Relaxed structures from a DFT study of B on Si's site at the Si core of the basal 90° Shockley partial in SiC (P63mc)

They can include metastable forms and reference structures, such as a clean host or a free molecule. Learned potentials proposed many of the starting structures, and made any amorphous part.

The defect in the dipole's cell (BC448Si447, charge -1), relaxed in r2SCAN:
896
Lattice="19.5527 -20.1928 -1.5565 17.7566 20.1928 1.5522 0 0 12.3107" pbc="T T T"
Si 8.976 -2.389 -0.185
C 8.89 -5.505 -0.063
C 17.578 -17.963 -0.014
Si 19.368 -17.336 -0.008
C 19.451 -15.444 -0.008
Si 15.937 -14.782 -0.009
Si 21.238 -14.819 -0.011
C 15.969 -12.901 -0.01
C 21.277 -12.918 -0.012
Si 19.5 -12.28 -0.008
Si 24.849 -12.309 -0.02
Si 14.219 -12.225 0.01
C 19.499 -10.392 -0.005
C 24.862 -10.397 -0.014
Si 12.476 -9.792 0.01
Si 17.695 -9.767 0.015
Si 23.076 -9.755 -0.011
Si 28.431 -9.761 -0.016
C 12.412 -7.917 -0.017
C 17.717 -7.874 -0.012
C 23.074 -7.844 -0.009
C 28.441 -7.831 -0.009
Si 8.888 -7.355 -0.035
Si 14.189 -7.325 0.016
Si 19.478 -7.246 -0.008
Si 24.854 -7.198 -0.008
Si 30.234 -7.205 -0.017
C 14.134 -5.425 -0.003
C 19.434 -5.353 -0.008
C 24.828 -5.286 -0.003
C 30.261 -5.288 -0.021
Si 10.648 -4.891 -0.019
Si 5.411 -4.813 -0.021
Si 15.872 -4.762 -0.003
Si 21.196 -4.709 -0.008
Si 32.081 -4.688 -0.011
Si 26.617 -4.618 0.031
C 10.653 -3.058 -0.009
C 5.491 -2.926 -0.019
C 15.773 -2.863 0.001
C 21.085 -2.812 -0.011
C 32.164 -2.783 -0.016
Si 13.989 -2.262 0.004
Si 3.791 -2.238 0.011
Si 19.263 -2.203 -0.004
Si 24.641 -2.115 0.012
Si 30.375 -2.105 -0.029
C 13.785 -0.37 0.027
C 19.055 -0.315 -0.002
C 36.011 -0.303 -0.006
C 14.261 -10.359 0.084
C 26.564 -2.683 0.091
C 4.054 -0.345 0.071
Si 5.932 0.243 0.122
Si 11.992 0.225 0.071
Si 27.171 0.54 0.371
Si 9.407 0.201 1.201
C 8.072 -3.028 1.362
Si 25.08 0.536 1.404
C 8.967 2.095 1.413
C 20.231 -17.978 1.533
Si 22.038 -17.359 1.536
C 22.117 -15.464 1.529
C 16.804 -15.43 1.527
Si 18.574 -14.793 1.527
Si 23.916 -14.849 1.522
C 13.328 -12.879 1.528
C 18.607 -12.897 1.527
C 23.95 -12.938 1.521
Si 22.171 -12.292 1.525
Si 16.829 -12.231 1.527
C 11.551 -10.41 1.526
C 16.745 -10.356 1.526
C 22.184 -10.393 1.527
C 27.538 -10.408 1.522
Si 9.785 -9.807 1.523
B 15.084 -9.774 1.526
Si 20.392 -9.763 1.528
Si 25.756 -9.754 1.525
C 15.064 -8.01 1.525
C 9.766 -7.942 1.511
C 20.388 -7.862 1.529
C 25.761 -7.831 1.529
Si 11.537 -7.33 1.525
Si 16.79 -7.3 1.529
Si 22.16 -7.227 1.529
Si 27.547 -7.187 1.534
C 6.257 -5.456 1.515
C 11.509 -5.466 1.529
C 16.765 -5.391 1.531
C 22.117 -5.331 1.531
C 27.556 -5.267 1.547
Si 8.032 -4.879 1.457
Si 13.247 -4.801 1.529
Si 18.516 -4.74 1.532
Si 23.889 -4.676 1.533
Si 29.384 -4.655 1.533
C 2.889 -2.871 1.541
C 13.168 -2.903 1.541
C 18.409 -2.84 1.534
C 23.775 -2.781 1.536
C 29.455 -2.758 1.533
Si 6.374 -2.359 1.526
Si 11.399 -2.317 1.525
Si 16.608 -2.224 1.541
Si 21.936 -2.176 1.533
Si 33.118 -2.171 1.527
C 21.693 -0.293 1.53
C 33.361 -0.279 1.501
Si 19.893 0.326 1.54
Si 35.162 0.34 1.524
Si 29.927 0.399 1.524
C 14.382 2.176 1.55
C 19.725 2.22 1.542
Si 5.18 2.797 1.544
Si 10.752 2.755 1.515
Si 16.154 2.819 1.545
Si 21.47 2.865 1.54
Si 31.859 2.901 1.544
C 5.247 4.698 1.535
C 10.687 4.659 1.53
C 16.068 4.711 1.542
C 21.397 4.749 1.545
C 31.922 4.782 1.544
Si 7.054 5.308 1.508
Si 12.469 5.314 1.539
Si 17.839 5.354 1.542
Si 28.43 5.463 1.549
C 7.075 7.23 1.527
C 12.443 7.226 1.54
C 17.798 7.25 1.543
C 23.12 7.283 1.547
C 28.428 7.325 1.543
Si 10.653 7.854 1.537
Si 16.013 7.869 1.543
Si 21.344 7.887 1.544
Si 26.657 7.918 1.548
C 10.657 9.772 1.541
C 16.007 9.764 1.544
C 21.33 9.765 1.542
C 26.647 9.778 1.539
Si 14.229 10.402 1.544
Si 19.56 10.396 1.543
Si 24.874 10.383 1.54
C 14.252 12.308 1.546
C 19.573 12.287 1.544
C 24.867 12.251 1.535
Si 16.041 12.93 1.546
Si 21.349 12.898 1.542
C 16.096 14.824 1.549
C 21.39 14.781 1.543
Si 17.893 15.45 1.549
Si 27.661 -2.091 1.608
C 11.156 -0.424 1.592
C 1.345 -0.316 1.551
C 16.392 -0.334 1.558
Si 3.152 0.304 1.568
Si 14.57 0.28 1.583
C 3.352 2.195 1.551
C 30.084 2.29 1.558
C 24.912 2.387 1.552
Si 26.665 2.994 1.602
C 26.667 4.848 1.574
Si 23.149 5.404 1.551
C 18.005 17.346 1.555
Si 16.257 17.996 1.552
C 28.156 -0.238 1.737
C 6.745 -0.523 1.758
C 8.278 -0.528 2.471
Si 8.81 -2.36 2.905
Si 14.222 -12.227 3.046
C 14.263 -10.362 2.97
Si 12.479 -9.796 3.04
Si 17.694 -9.769 3.04
Si 8.888 -7.342 3.044
Si 14.191 -7.326 3.034
C 8.879 -5.48 3.02
Si 10.622 -4.836 3.048
Si 24.681 -2.119 3.044
C 24.41 -0.237 3.001
C 30.82 -0.248 3.015
Si 22.554 0.36 3.049
Si 7.941 2.718 2.971
C 7.953 4.642 3.026
C 17.574 -17.962 3.065
Si 19.364 -17.335 3.068
C 19.449 -15.443 3.065
Si 15.948 -14.769 3.064
Si 21.235 -14.818 3.065
C 15.976 -12.893 3.066
C 21.276 -12.917 3.063
Si 19.498 -12.28 3.062
Si 24.851 -12.311 3.058
C 19.499 -10.392 3.06
C 24.863 -10.398 3.063
Si 23.077 -9.756 3.065
Si 28.431 -9.76 3.064
C 12.419 -7.927 3.057
C 17.716 -7.875 3.069
C 23.074 -7.845 3.067
C 28.441 -7.83 3.074
Si 19.477 -7.247 3.067
Si 24.855 -7.2 3.068
Si 30.234 -7.205 3.075
C 14.137 -5.426 3.058
C 19.432 -5.355 3.07
C 24.831 -5.289 3.069
C 30.263 -5.289 3.084
Si 5.411 -4.819 3.065
Si 15.871 -4.76 3.066
Si 21.194 -4.711 3.069
Si 32.088 -4.696 3.074
Si 26.62 -4.62 3.076
C 5.496 -2.94 3.073
C 10.575 -2.939 3.056
C 15.77 -2.859 3.077
C 21.079 -2.817 3.07
C 32.183 -2.801 3.079
C 26.572 -2.687 3.079
Si 13.98 -2.256 3.084
Si 3.786 -2.248 3.08
Si 19.26 -2.204 3.073
Si 30.413 -2.109 3.07
C 13.699 -0.369 3.139
C 3.972 -0.349 3.11
C 19.046 -0.317 3.072
C 36.001 -0.301 3.075
Si 5.766 0.24 3.146
Si 0.503 0.324 3.093
Si 17.246 0.307 3.085
Si 32.564 0.365 3.052
C 6.068 2.131 3.067
C 11.662 2.118 3.086
C 17.071 2.203 3.082
C 22.355 2.247 3.081
C 32.71 2.257 3.076
C 27.528 2.378 3.148
Si 13.453 2.779 3.089
Si 18.825 2.842 3.079
Si 24.072 2.93 3.101
Si 34.484 2.877 3.076
Si 29.279 3.004 3.093
C 13.377 4.68 3.08
C 18.741 4.73 3.081
C 24.032 4.801 3.101
C 29.302 4.854 3.083
Si 9.758 5.278 3.064
Si 15.157 5.333 3.082
Si 20.502 5.373 3.082
Si 25.785 5.447 3.107
Si 31.074 5.449 3.082
C 9.757 7.208 3.075
C 15.122 7.238 3.082
C 20.464 7.262 3.082
C 25.771 7.312 3.091
Si 7.976 7.863 3.069
Si 13.333 7.86 3.081
Si 18.684 7.877 3.082
Si 23.998 7.905 3.086
Si 29.319 7.925 3.082
C 13.332 9.767 3.083
C 18.673 9.765 3.082
C 23.986 9.771 3.08
Si 11.552 10.419 3.081
Si 16.9 10.399 3.082
Si 22.215 10.39 3.081
C 11.568 12.343 3.085
C 16.919 12.297 3.084
C 22.218 12.27 3.08
Si 18.701 12.918 3.084
Si 23.994 12.867 3.073
Si 13.366 12.951 3.084
C 18.754 14.808 3.087
C 13.412 14.851 3.085
Si 20.54 15.427 3.084
Si 15.222 15.468 3.087
C 15.329 17.366 3.089
Si 18.912 17.981 3.095
Si 11.822 0.215 3.187
Si 27.877 0.567 3.443
Si 8.34 0.211 4.293
C 8.058 -3.008 4.496
Si 29.971 0.544 4.473
C 8.795 2.081 4.502
C 20.229 -17.976 4.606
Si 22.035 -17.356 4.61
C 22.117 -15.462 4.602
C 16.803 -15.432 4.605
Si 18.58 -14.804 4.606
Si 23.916 -14.847 4.596
C 13.332 -12.874 4.595
C 18.621 -12.911 4.606
C 23.95 -12.937 4.596
Si 16.852 -12.274 4.602
Si 22.171 -12.293 4.6
C 11.567 -10.405 4.591
C 16.858 -10.397 4.606
C 22.183 -10.393 4.602
C 27.537 -10.409 4.599
Si 9.79 -9.808 4.592
Si 15.082 -9.777 4.557
Si 20.392 -9.761 4.598
Si 25.756 -9.753 4.602
C 9.768 -7.945 4.583
C 15.064 -7.892 4.603
C 20.39 -7.86 4.606
C 25.759 -7.83 4.607
Si 11.537 -7.329 4.583
Si 16.82 -7.262 4.602
Si 22.164 -7.224 4.606
Si 27.542 -7.178 4.613
C 6.258 -5.462 4.597
C 11.508 -5.461 4.581
C 16.771 -5.373 4.609
C 22.124 -5.325 4.608
C 27.534 -5.243 4.625
Si 8.024 -4.87 4.556
Si 13.254 -4.813 4.596
Si 18.522 -4.731 4.609
Si 23.9 -4.669 4.606
Si 29.338 -4.603 4.609
C 2.891 -2.865 4.621
C 13.183 -2.926 4.611
C 18.411 -2.835 4.613
C 23.809 -2.766 4.599
C 29.338 -2.63 4.605
Si 11.418 -2.37 4.625
Si 6.378 -2.3 4.609
Si 16.61 -2.223 4.615
Si 21.948 -2.174 4.602
Si 33.128 -2.172 4.609
C 1.36 -0.316 4.641
C 16.405 -0.334 4.623
C 21.693 -0.293 4.58
C 33.361 -0.281 4.607
Si 14.595 0.282 4.64
Si 19.891 0.325 4.601
Si 35.159 0.341 4.617
Si 25.119 0.388 4.6
C 3.367 2.19 4.634
C 14.398 2.178 4.623
C 19.721 2.219 4.616
C 24.959 2.286 4.633
C 30.142 2.392 4.621
Si 10.683 2.682 4.598
Si 5.2 2.783 4.627
Si 16.162 2.822 4.621
Si 21.463 2.865 4.617
Si 31.892 2.943 4.617
C 10.654 4.619 4.61
C 5.254 4.688 4.615
C 16.072 4.713 4.62
C 21.394 4.751 4.621
C 26.664 4.835 4.649
C 31.942 4.811 4.617
Si 7.061 5.295 4.588
Si 12.452 5.294 4.616
Si 17.841 5.355 4.62
Si 23.143 5.417 4.627
Si 28.43 5.453 4.631
C 7.078 7.223 4.604
C 12.435 7.215 4.618
C 17.8 7.251 4.621
C 23.116 7.291 4.624
C 28.428 7.318 4.623
Si 10.651 7.854 4.614
Si 16.015 7.869 4.62
Si 21.342 7.89 4.622
Si 26.657 7.917 4.626
C 10.657 9.773 4.619
C 16.007 9.765 4.621
C 21.329 9.767 4.62
C 26.647 9.776 4.615
Si 14.23 10.404 4.621
Si 19.559 10.396 4.621
Si 24.875 10.385 4.617
C 14.251 12.311 4.623
C 19.572 12.286 4.622
C 24.868 12.255 4.612
Si 16.041 12.931 4.623
Si 21.348 12.897 4.62
C 16.096 14.825 4.625
C 21.389 14.779 4.621
Si 17.892 15.452 4.626
C 18.004 17.35 4.632
Si 16.253 17.997 4.63
Si 27.379 -2.063 4.674
C 6.594 -0.403 4.688
Si 3.179 0.299 4.667
Si 26.671 2.976 4.675
C 11.026 -0.537 4.835
C 26.895 -0.231 4.799
C 9.483 -0.556 5.512
Si 8.976 -2.389 5.97
C 17.578 -17.963 6.141
Si 19.369 -17.338 6.146
C 19.454 -15.448 6.145
Si 15.939 -14.789 6.143
Si 21.24 -14.821 6.144
C 15.971 -12.903 6.144
C 21.281 -12.92 6.142
Si 14.208 -12.266 6.137
Si 19.507 -12.285 6.142
Si 24.849 -12.309 6.135
C 14.21 -10.396 6.129
C 19.517 -10.395 6.144
C 24.861 -10.398 6.14
Si 12.438 -9.791 6.135
Si 17.734 -9.766 6.139
Si 23.076 -9.755 6.141
Si 28.43 -9.761 6.139
C 12.413 -7.916 6.135
C 17.719 -7.872 6.145
C 23.074 -7.844 6.145
C 28.441 -7.831 6.146
Si 8.889 -7.355 6.119
Si 14.176 -7.29 6.137
Si 19.485 -7.243 6.145
Si 24.854 -7.198 6.147
Si 30.233 -7.205 6.138
C 8.891 -5.505 6.092
C 14.131 -5.409 6.146
C 19.436 -5.351 6.147
C 30.261 -5.288 6.135
Si 10.649 -4.891 6.135
Si 5.411 -4.813 6.134
Si 15.874 -4.754 6.147
Si 21.198 -4.708 6.146
Si 32.081 -4.688 6.144
C 10.653 -3.058 6.146
C 5.491 -2.926 6.136
C 21.086 -2.811 6.144
C 32.164 -2.783 6.139
Si 19.264 -2.2 6.149
Si 30.375 -2.105 6.127
C 24.234 -0.26 6.104
C 36.011 -0.303 6.149
C 30.643 -0.215 6.079
Si 22.49 0.35 6.129
Si 32.497 0.376 6.125
C 11.689 2.119 6.141
Si 7.952 2.722 6.09
C 7.957 4.645 6.125
Si 9.758 5.282 6.144
Si 7.975 7.863 6.146
C 24.828 -5.286 6.152
Si 26.617 -4.618 6.186
C 15.774 -2.859 6.156
C 26.564 -2.683 6.247
Si 13.989 -2.261 6.157
Si 3.791 -2.238 6.166
Si 24.641 -2.115 6.167
C 13.785 -0.37 6.182
C 4.054 -0.345 6.226
C 19.056 -0.313 6.152
Si 11.992 0.225 6.226
Si 0.499 0.326 6.167
Si 17.241 0.308 6.165
C 6.098 2.141 6.183
C 17.068 2.202 6.162
C 22.347 2.246 6.152
C 32.698 2.259 6.155
C 27.517 2.356 6.227
Si 13.465 2.792 6.153
Si 18.825 2.839 6.159
Si 24.067 2.935 6.155
Si 34.48 2.874 6.157
Si 29.271 2.954 6.175
C 13.382 4.687 6.155
C 18.741 4.728 6.159
C 24.029 4.804 6.159
C 29.297 4.825 6.168
Si 15.16 5.337 6.156
Si 20.502 5.372 6.161
Si 25.786 5.445 6.181
Si 31.069 5.441 6.153
C 9.758 7.21 6.152
C 15.124 7.239 6.158
C 20.464 7.262 6.161
C 25.772 7.311 6.167
Si 13.334 7.858 6.156
Si 18.684 7.877 6.16
Si 23.998 7.904 6.163
Si 29.321 7.929 6.154
C 13.333 9.765 6.158
C 18.673 9.765 6.16
C 23.986 9.77 6.157
Si 11.554 10.414 6.159
Si 16.899 10.399 6.16
Si 22.215 10.39 6.159
C 11.574 12.332 6.163
C 16.919 12.297 6.162
C 22.218 12.27 6.158
Si 13.369 12.949 6.164
Si 18.701 12.918 6.162
Si 23.995 12.864 6.153
C 13.418 14.848 6.167
C 18.754 14.809 6.164
Si 20.541 15.43 6.163
Si 15.225 15.467 6.166
C 15.335 17.365 6.169
Si 18.914 17.981 6.175
Si 5.932 0.243 6.278
Si 27.171 0.54 6.526
Si 9.407 0.202 7.356
C 8.072 -3.029 7.518
Si 8.033 -4.879 7.612
Si 25.08 0.536 7.559
C 8.967 2.095 7.568
C 20.231 -17.979 7.688
Si 22.038 -17.36 7.691
C 22.118 -15.465 7.684
C 16.806 -15.431 7.682
Si 18.582 -14.804 7.682
Si 23.917 -14.85 7.677
C 13.33 -12.877 7.683
C 18.622 -12.911 7.682
C 23.951 -12.938 7.676
Si 16.854 -12.277 7.682
Si 22.174 -12.294 7.681
C 11.556 -10.407 7.681
C 16.86 -10.397 7.682
C 22.187 -10.394 7.682
C 27.537 -10.408 7.678
Si 9.782 -9.807 7.679
Si 15.083 -9.776 7.682
Si 20.401 -9.762 7.683
Si 25.755 -9.754 7.68
C 9.767 -7.942 7.666
C 15.063 -7.893 7.681
C 20.39 -7.861 7.685
C 25.76 -7.831 7.685
Si 11.536 -7.329 7.681
Si 16.822 -7.26 7.684
Si 22.163 -7.226 7.685
Si 27.547 -7.188 7.69
C 6.258 -5.456 7.671
C 11.51 -5.466 7.684
C 16.772 -5.372 7.687
C 22.118 -5.33 7.687
C 27.556 -5.267 7.702
Si 13.245 -4.793 7.684
Si 18.525 -4.729 7.687
Si 23.89 -4.676 7.689
Si 29.384 -4.655 7.688
C 2.889 -2.871 7.697
C 13.168 -2.899 7.697
C 18.412 -2.833 7.689
C 23.775 -2.781 7.691
C 29.455 -2.758 7.689
Si 6.374 -2.359 7.681
Si 11.398 -2.316 7.681
Si 16.609 -2.221 7.697
Si 21.937 -2.176 7.688
Si 33.118 -2.171 7.682
C 11.156 -0.423 7.747
C 1.345 -0.316 7.706
C 16.392 -0.332 7.713
C 21.693 -0.292 7.686
C 33.361 -0.279 7.656
Si 3.152 0.304 7.723
Si 14.57 0.28 7.738
Si 19.893 0.327 7.695
Si 35.162 0.34 7.679
Si 29.927 0.399 7.679
C 3.352 2.195 7.706
C 14.382 2.175 7.705
C 19.726 2.22 7.697
C 30.084 2.291 7.713
C 24.912 2.387 7.707
Si 5.18 2.797 7.699
Si 10.752 2.755 7.67
Si 16.154 2.819 7.701
Si 21.47 2.865 7.695
Si 31.858 2.902 7.698
C 5.247 4.698 7.69
C 10.687 4.659 7.686
C 16.068 4.711 7.697
C 21.397 4.75 7.7
C 26.668 4.849 7.729
C 31.92 4.786 7.696
Si 7.054 5.308 7.663
Si 12.469 5.314 7.694
Si 17.839 5.354 7.698
Si 23.149 5.405 7.706
Si 28.431 5.464 7.702
C 7.075 7.23 7.682
C 12.443 7.226 7.696
C 17.798 7.25 7.698
C 23.12 7.283 7.703
C 28.431 7.327 7.696
Si 10.653 7.854 7.693
Si 16.013 7.869 7.698
Si 21.344 7.887 7.7
Si 26.658 7.918 7.702
C 10.657 9.772 7.697
C 16.007 9.764 7.699
C 21.331 9.765 7.698
C 26.652 9.778 7.691
Si 14.229 10.402 7.699
Si 19.56 10.396 7.699
Si 24.876 10.383 7.694
C 14.252 12.308 7.702
C 19.573 12.287 7.7
C 24.868 12.251 7.69
Si 16.041 12.93 7.702
Si 21.35 12.898 7.697
C 16.096 14.824 7.704
C 21.39 14.781 7.698
Si 17.893 15.45 7.705
C 18.005 17.346 7.71
Si 16.257 17.996 7.707
Si 27.661 -2.091 7.763
Si 26.665 2.995 7.757
C 6.745 -0.523 7.913
C 28.156 -0.238 7.893
C 8.278 -0.528 8.627
Si 8.81 -2.36 9.061
Si 7.941 2.718 9.127
C 17.574 -17.963 9.221
Si 19.365 -17.337 9.225
C 19.451 -15.447 9.223
Si 15.949 -14.775 9.223
Si 21.238 -14.82 9.222
C 15.978 -12.895 9.223
C 21.28 -12.919 9.22
Si 14.21 -12.268 9.229
Si 19.505 -12.285 9.223
Si 24.851 -12.311 9.214
C 14.212 -10.399 9.235
C 19.516 -10.395 9.223
C 24.863 -10.398 9.22
Si 12.441 -9.795 9.226
Si 17.733 -9.767 9.227
Si 23.077 -9.756 9.223
Si 28.43 -9.76 9.22
C 12.42 -7.926 9.216
C 17.718 -7.874 9.223
C 23.074 -7.845 9.224
C 28.441 -7.83 9.229
Si 8.888 -7.342 9.202
Si 14.178 -7.291 9.224
Si 19.484 -7.244 9.225
Si 24.855 -7.2 9.224
Si 30.234 -7.205 9.231
C 8.88 -5.48 9.175
C 14.134 -5.41 9.22
C 19.434 -5.352 9.226
C 24.831 -5.289 9.225
C 30.262 -5.289 9.239
Si 5.411 -4.819 9.22
Si 10.623 -4.836 9.206
Si 15.874 -4.752 9.227
Si 21.196 -4.71 9.226
Si 32.088 -4.696 9.23
Si 26.62 -4.62 9.231
C 5.496 -2.94 9.228
C 10.576 -2.939 9.211
C 15.771 -2.855 9.233
C 21.079 -2.816 9.226
C 32.183 -2.801 9.234
C 26.572 -2.687 9.234
Si 13.98 -2.255 9.242
Si 3.786 -2.248 9.236
Si 19.261 -2.202 9.23
Si 24.681 -2.119 9.2
Si 30.413 -2.109 9.225
C 19.046 -0.316 9.228
C 36.001 -0.301 9.23
C 24.41 -0.236 9.156
C 30.82 -0.247 9.17
Si 0.503 0.323 9.248
Si 17.246 0.308 9.241
Si 22.554 0.36 9.205
Si 32.563 0.366 9.207
C 6.067 2.131 9.222
C 11.662 2.118 9.241
C 17.071 2.203 9.237
C 22.355 2.247 9.237
C 32.71 2.259 9.232
Si 13.453 2.779 9.245
Si 18.825 2.842 9.234
Si 34.485 2.876 9.232
Si 29.279 3.004 9.248
C 7.953 4.642 9.181
C 13.377 4.68 9.236
C 18.741 4.73 9.236
C 29.302 4.855 9.238
Si 9.758 5.278 9.22
Si 15.157 5.333 9.237
Si 20.502 5.373 9.238
Si 31.073 5.445 9.237
C 9.757 7.208 9.23
C 15.122 7.238 9.237
C 20.464 7.262 9.238
C 25.774 7.313 9.246
Si 7.975 7.863 9.225
Si 13.333 7.86 9.237
Si 18.685 7.877 9.237
Si 23.999 7.905 9.241
Si 29.316 7.924 9.237
C 13.332 9.767 9.238
C 18.673 9.765 9.237
C 23.989 9.771 9.235
Si 11.552 10.419 9.236
Si 16.9 10.399 9.238
Si 22.216 10.39 9.236
C 11.568 12.343 9.24
C 16.919 12.297 9.24
C 22.219 12.27 9.235
Si 18.701 12.918 9.239
Si 23.994 12.867 9.229
Si 13.366 12.951 9.239
C 18.754 14.808 9.242
C 13.412 14.852 9.241
Si 20.54 15.427 9.24
Si 15.222 15.468 9.242
C 15.329 17.366 9.244
Si 18.912 17.981 9.25
C 13.699 -0.369 9.296
C 3.972 -0.349 9.265
Si 5.766 0.24 9.301
Si 11.821 0.216 9.342
C 27.528 2.379 9.304
Si 24.073 2.931 9.257
C 24.033 4.802 9.256
Si 25.787 5.448 9.262
Si 27.877 0.567 9.599
Si 8.34 0.212 10.448
Si 29.971 0.544 10.628
C 9.768 -7.945 10.74
C 11.509 -5.461 10.738
Si 8.024 -4.87 10.711
C 8.058 -3.008 10.651
C 21.693 -0.293 10.735
C 8.795 2.081 10.658
Si 7.061 5.295 10.743
C 20.229 -17.976 10.763
Si 22.035 -17.356 10.766
C 22.117 -15.462 10.759
C 16.803 -15.432 10.762
Si 18.58 -14.804 10.763
Si 23.916 -14.847 10.752
C 13.332 -12.874 10.774
C 18.621 -12.911 10.761
C 23.95 -12.937 10.753
Si 16.852 -12.275 10.767
Si 22.171 -12.293 10.759
C 11.567 -10.405 10.771
C 16.858 -10.397 10.762
C 22.183 -10.393 10.762
C 27.537 -10.409 10.755
Si 9.79 -9.808 10.76
Si 15.082 -9.777 10.808
Si 20.392 -9.761 10.768
Si 25.756 -9.753 10.759
C 15.064 -7.892 10.76
C 20.39 -7.86 10.763
C 25.759 -7.83 10.763
Si 11.537 -7.329 10.751
Si 16.82 -7.262 10.766
Si 22.164 -7.224 10.763
Si 27.542 -7.178 10.768
C 6.258 -5.462 10.752
C 16.771 -5.372 10.764
C 22.124 -5.325 10.764
C 27.534 -5.243 10.781
Si 13.254 -4.813 10.766
Si 18.522 -4.73 10.766
Si 23.9 -4.669 10.762
Si 29.338 -4.603 10.765
C 2.891 -2.865 10.776
C 13.183 -2.926 10.77
C 18.411 -2.835 10.768
C 23.809 -2.766 10.754
C 29.338 -2.63 10.761
Si 11.418 -2.37 10.782
Si 6.378 -2.3 10.764
Si 16.61 -2.223 10.773
Si 21.948 -2.174 10.759
Si 33.128 -2.171 10.764
Si 27.379 -2.063 10.829
C 6.594 -0.403 10.843
C 1.359 -0.316 10.796
C 16.405 -0.334 10.779
C 33.361 -0.28 10.762
Si 3.179 0.299 10.822
Si 14.595 0.282 10.796
Si 19.891 0.326 10.758
Si 35.159 0.341 10.773
Si 25.12 0.388 10.755
C 3.367 2.189 10.79
C 14.398 2.178 10.778
C 19.721 2.219 10.772
C 24.96 2.286 10.788
C 30.142 2.393 10.777
Si 10.683 2.682 10.754
Si 5.2 2.783 10.783
Si 16.162 2.822 10.776
Si 21.463 2.865 10.773
Si 31.892 2.944 10.774
Si 26.671 2.976 10.831
C 10.654 4.619 10.765
C 5.254 4.688 10.771
C 16.072 4.713 10.775
C 21.394 4.751 10.776
C 26.665 4.836 10.805
C 31.94 4.815 10.776
Si 12.452 5.294 10.771
Si 17.841 5.355 10.775
Si 23.143 5.417 10.782
Si 28.431 5.453 10.788
C 7.078 7.223 10.76
C 12.435 7.215 10.773
C 17.8 7.251 10.776
C 23.116 7.291 10.779
C 28.431 7.32 10.781
Si 10.651 7.854 10.77
Si 16.014 7.869 10.775
Si 21.342 7.89 10.777
Si 26.659 7.917 10.783
C 10.657 9.773 10.774
C 16.007 9.765 10.776
C 21.329 9.767 10.775
C 26.652 9.776 10.774
Si 14.23 10.404 10.776
Si 19.559 10.396 10.776
Si 24.877 10.385 10.774
C 14.251 12.311 10.778
C 19.572 12.286 10.777
C 24.869 12.255 10.767
Si 16.041 12.931 10.778
Si 21.349 12.897 10.775
C 16.096 14.825 10.781
C 21.389 14.779 10.777
Si 17.892 15.452 10.781
C 18.004 17.35 10.788
Si 16.253 17.997 10.785
C 11.026 -0.537 10.991
C 26.895 -0.231 10.954
C 9.483 -0.556 11.667
C 30.643 -0.215 12.235
Si 7.952 2.722 12.246
C 24.234 -0.26 12.259
Si 0.499 0.326 12.323
Si 17.241 0.307 12.322
Si 22.49 0.35 12.285
Si 32.497 0.376 12.28
C 6.098 2.141 12.339
C 11.689 2.119 12.297
C 17.068 2.202 12.318
C 22.347 2.246 12.307
C 32.698 2.259 12.311
Si 13.465 2.792 12.308
Si 18.825 2.839 12.314
Si 24.067 2.935 12.31
Si 34.48 2.874 12.314
Si 29.271 2.954 12.332
C 7.957 4.645 12.281
C 13.382 4.687 12.311
C 18.741 4.728 12.315
C 24.029 4.804 12.314
C 29.297 4.825 12.325
Si 9.758 5.282 12.3
Si 15.16 5.337 12.312
Si 20.502 5.372 12.316
Si 25.786 5.445 12.336
Si 31.069 5.441 12.321
C 9.758 7.21 12.307
C 15.124 7.239 12.313
C 20.464 7.262 12.316
C 25.771 7.311 12.323
Si 7.975 7.863 12.302
Si 13.334 7.858 12.311
Si 18.684 7.877 12.315
Si 23.998 7.904 12.318
Si 29.321 7.929 12.32
C 13.333 9.765 12.313
C 18.673 9.765 12.315
C 23.986 9.77 12.312
Si 11.554 10.414 12.314
Si 16.899 10.399 12.315
Si 22.215 10.39 12.314
C 11.574 12.332 12.318
C 16.919 12.298 12.317
C 22.218 12.27 12.313
Si 13.369 12.949 12.319
Si 18.701 12.918 12.317
Si 23.995 12.865 12.308
C 13.418 14.848 12.323
C 18.754 14.809 12.319
Si 20.541 15.43 12.318
Si 15.225 15.467 12.321
C 15.335 17.365 12.324
Si 18.914 17.981 12.33
C 27.517 2.356 12.383
